Relaxed surfaces of CdTeSe (P213)

Miller indices refer to the conventional cell with roughly a = 6.9 Å. A slab's termination, or an adsorbate's site, needn't be the most stable one. Unless it was free, the lattice is the bulk crystal's, which may come from another functional.

A (100) slab (8 Cd, 8 Se and 8 Te atoms), relaxed in r2SCAN+rVV10:
24
Lattice="6.905 0 0 0 6.905 0 0 0 26.2552" pbc="T T F"
Te 2.781 2.624 6.982
Se 0.726 6.049 7.126
Cd 0.228 3.48 8.096
Cd 3.111 6.82 8.213
Te 6.105 0.708 8.473
Se 4.211 4.165 8.482
Se 2.689 0.789 10.745
Te 0.819 4.252 10.764
Cd 3.703 3.435 11.126
Cd 6.829 0.168 11.305
Se 6.199 2.76 12.176
Te 4.165 6.181 12.199
Te 2.74 2.729 14.056
Se 0.706 6.212 14.08
Cd 0.076 3.62 14.95
Cd 3.202 6.887 15.129
Te 6.086 0.8 15.491
Se 4.216 4.241 15.51
Se 2.694 0.713 17.774
Te 0.8 4.16 17.782
Cd 3.794 3.367 18.042
Cd 6.677 0.028 18.159
Se 6.179 2.597 19.129
Te 4.124 6.077 19.273

A (210) slab (16 Cd, 16 Se and 16 Te atoms), relaxed in r2SCAN+rVV10:
48
Lattice="6.905 0 0 0 15.44 0 0 0 26.8157" pbc="T T F"
Se 2.488 6.145 7.586
Te 6.585 14.854 7.764
Se 6.404 3.539 8.24
Te 4.19 11.127 8.201
Cd 3.951 15.074 8.23
Cd 3.963 4.436 8.788
Te 0.375 5.887 8.917
Cd 6.719 12.271 9.082
Se 2.692 12.982 9.165
Te 2.672 1.892 9.302
Se 0.815 9.63 9.351
Cd 6.676 1.329 9.959
Cd 3.4 9.394 10.367
Se 4.209 1.22 11.27
Te 6.212 8.857 11.258
Te 4.384 5.195 11.55
Se 6.15 12.888 11.675
Cd 3.525 13.91 11.778
Cd 0.367 6.089 12.022
Se 2.899 7.199 12.14
Te 0.744 14.912 12.128
Se 0.771 3.352 12.263
Te 2.737 11.16 12.556
Cd 3.321 3.116 13.37
Cd 6.773 10.78 13.445
Te 6.189 2.736 14.259
Se 4.224 10.544 14.552
Se 6.352 6.697 14.676
Te 4.196 14.424 14.687
Cd 3.819 7.807 14.793
Cd 0.072 15.426 15.038
Se 2.698 1.008 15.141
Te 0.931 8.701 15.265
Se 0.756 12.676 15.546
Te 2.759 5.039 15.557
Cd 6.852 4.502 16.449
Cd 3.223 12.567 16.856
Se 4.267 4.266 17.465
Te 6.124 12.004 17.514
Se 6.144 0.914 17.651
Cd 3.267 1.625 17.734
Te 3.827 8.009 17.899
Cd 0.511 9.46 18.027
Te 0.738 2.769 18.614
Se 2.952 10.357 18.576
Cd 0.499 14.262 18.585
Te 3.133 14.482 19.052
Se 5.94 7.751 19.229

A (201) slab (16 Cd, 16 Se and 16 Te atoms), relaxed in r2SCAN+rVV10 with the first 17 atoms held:
48
Lattice="6.905 0 0 0 15.44 0 0 0 26.5455" pbc="T T F"
Se 0.72 1.222 11.195
Se 4.173 14.218 11.584
Se 2.732 10.23 11.839
Cd 3.359 1.418 12.203
Cd 0.094 9.306 12.287
Te 4.211 8.246 12.501
Te 2.694 4.293 12.687
Te 6.146 1.883 13.179
Te 0.759 13.37 13.366
Cd 3.546 12.31 13.58
Cd 6.811 4.758 13.664
Se 6.185 11.386 14.027
Se 0.72 7.398 14.283
Se 4.173 4.954 14.672
Se 2.732 0.966 14.927
Cd 3.359 7.594 15.291
Cd 0.094 0.042 15.375
Te 0.773 1.129 7.057
Se 6.058 14.683 7.724
Cd 3.375 0.192 8.008
Se 0.747 10.721 8.019
Se 3.873 8.002 8.08
Cd 6.336 8.475 8.361
Se 2.801 4.258 8.64
Cd 0.434 3.067 9.237
Cd 3.255 10.309 9.191
Te 4.317 2.386 9.473
Te 2.685 13.419 9.629
Te 6.13 11.251 10.039
Cd 3.76 6.296 10.233
Te 0.859 7.157 10.346
Cd 6.72 14.164 10.344
Se 6.235 5.167 10.832
Te 4.23 14.4 15.448
Te 2.721 10.451 15.887
Te 6.159 8.155 16.253
Te 0.908 3.734 16.365
Cd 3.891 3.063 16.637
Cd 6.728 11.083 16.654
Se 6.257 1.886 17.284
Se 0.644 13.515 17.489
Cd 0.05 5.936 17.857
Se 4.236 11.032 17.885
Se 2.686 6.957 17.994
Cd 3.267 13.526 18.014
Te 4.282 5.08 18.747
Te 4.414 15.406 19.648
Te 6.577 13.79 19.876

A (302) slab (24 Cd, 24 Se and 24 Te atoms), relaxed in r2SCAN+rVV10 with the first 26 atoms held:
72
Lattice="6.905 0 0 0 24.8963 0 0 0 25.9225" pbc="T T F"
Cd 6.811 6.833 11.02
Cd 3.359 19.021 11.072
Se 2.732 2.914 11.804
Te 0.759 15.416 11.793
Cd 3.546 14.337 11.874
Te 2.694 21.813 11.909
Se 4.173 6.903 12.045
Se 0.72 9.376 11.962
Cd 0.094 1.941 12.133
Te 6.146 19.361 12.098
Te 4.211 0.863 12.214
Se 6.185 13.364 12.203
Cd 6.811 22.153 12.935
Cd 3.359 9.446 12.987
Te 0.759 5.84 13.708
Se 2.732 18.235 13.719
Cd 3.546 4.762 13.789
Te 2.694 12.238 13.824
Se 0.72 24.697 13.877
Te 6.146 9.786 14.014
Cd 0.094 17.262 14.049
Se 4.173 22.223 13.96
Se 6.185 3.789 14.119
Te 4.211 16.184 14.129
Cd 6.811 12.578 14.85
Cd 3.359 24.767 14.902
Te 0.871 14.919 7.469
Te 2.727 16.905 7.704
Se 3.807 1.017 7.783
Te 0.778 9.726 7.931
Se 2.608 21.962 7.879
Cd 6.253 1.547 8.107
Se 0.715 3.797 8.061
Te 4.328 20.08 8.291
Se 6.092 7.773 8.453
Cd 3.407 8.723 8.736
Cd 0.202 21.061 8.74
Cd 3.184 3.18 9.172
Cd 6.394 16.3 9.364
Cd 3.585 23.902 9.644
Se 2.809 12.724 9.763
Te 0.814 0.038 9.924
Te 2.698 6.294 10.017
Se 3.884 16.53 10.015
Se 0.686 18.75 10.023
Te 6.071 4.062 10.113
Cd 0.426 11.504 10.27
Se 6.104 22.999 10.338
Te 4.334 10.762 10.412
Te 0.882 20.837 15.51
Se 2.651 8.6 15.584
Cd 3.879 20.095 15.653
Te 2.618 2.64 15.81
Te 6.15 0.409 15.906
Se 4.139 12.849 15.9
Se 0.432 15.069 15.907
Te 4.267 6.665 15.998
Se 6.262 18.875 16.16
Cd 0.133 7.697 16.279
Cd 2.942 15.299 16.558
Cd 6.637 3.523 16.751
Cd 3.654 10.538 17.182
Cd 6.86 22.876 17.186
Se 2.639 23.826 17.469
Te 0.875 11.519 17.631
Cd 2.801 5.156 17.816
Se 4.168 2.906 17.862
Se 6.061 9.637 18.043
Te 4.23 21.873 17.991
Se 0.355 5.686 18.139
Te 6.179 14.695 18.218
Te 4.324 16.68 18.453
